Crystal record: Ba3La4O9 (R-3)

Ba3La4O9 was built from Ba3Sc4O9 (R-3; itself a constructed crystal) by replacing Sc by La.

r2SCAN: meta-GGA DFT (our DFT code), gave the structure
HSE06: hybrid DFT (VASP), at the r2SCAN geometry
PBEsol: plane-wave DFT (our DFT code), relaxed for itself

Computing times, on virtual CPUs of a shared AMD EPYC server
Method | k-points | One run
r2SCAN (our DFT code) | 5×5×5 | 97 s on 1 CPU
PBEsol (our DFT code) | 5×5×5 | 68 s on 1 CPU
SCAN+rVV10 (VASP) | 5×5×5 | not given
r2SCAN+rVV10 (our DFT code) | 5×5×5 | 70 s on 1 CPU
DD-r2SCANH (VASP) | 3×3×3 | not given
HSE06 (VASP) | 3×3×3 | not given
One run is the wall time to compute the 16-atom cell from scratch, at fixed geometry with those k-points, plus any analysis of its bands, orbitals and charges, which differs between methods. One run of DD-r2SCANH (VASP) leaves out the run for its permittivity.

A machine-learned potential finds that this structure, once disturbed, distorts and gains at least 32 meV per atom.

The crystal is trigonal (R-3). Its primitive cell in POSCAR format:
Ba3La4O9
1.0
-6.3819 0 0
3.191 -5.5269 0
3.191 1.8423 9.0349
O La Ba
9 4 3
Direct
0 0.5 0
0.5 0 0
0.5 0.5 0
0.707 0.5409 0.6635
0.293 0.4591 0.3365
0.4975 0.9565 0.6635
0.5025 0.0435 0.3365
0.1226 0.166 0.6635
0.8774 0.834 0.3365
0.6912 0.8456 0.5368
0.3088 0.1544 0.4632
0.4402 0.7201 0.1602
0.5598 0.2799 0.8398
0 0 0
0.1717 0.5859 0.7576
0.8283 0.4141 0.2424

Property | r2SCAN | HSE06 | PBEsol
Band gap (eV) | 3.34 | 4.28 | 2.76
Formation energy (eV/atom) | −3.269 | n/a | −3.069
Volume per atom (Å³) | 19.92 | n/a | 19.38
Bulk modulus (GPa) | n/a | n/a | 96
Harmonic-mean electron mass (m_e) | 0.487 | n/a | 0.463
Mean electronic permittivity | 4.01 | n/a | 4.41

In r2SCAN the gap is nearly direct; the valence edge is mainly O p.

At 0 K, r2SCAN finds it unstable, with imaginary vibration at the zone centre (down to 185i cm⁻¹).